Relaxed crystal structures

RhIn2 (Fm-3m), relaxed in r2SCAN:
{"group": "Fm-3m", "cell": {"a": 6.321}, "sites": [["Rh", "4a", 0, 0, 0], ["In", "8c", 0.25, 0.25, 0.25]]}

CaIn2 (P63/mmc), relaxed in revTPSS:
{"group": "P6_3/mmc", "cell": {"a": 4.885, "c": 7.61}, "sites": [["Ca", "2b", 0, 0, 0.25], ["In", "4f", "1/3", "2/3", 0.4543]]}

CaIn2 (Fd-3m), relaxed in r2SCAN:
{"group": "Fd-3m", "origin": 2, "cell": {"a": 8.626}, "sites": [["Ca", "8a", 0.125, 0.125, 0.125], ["In", "16d", 0.5, 0.5, 0.5]]}
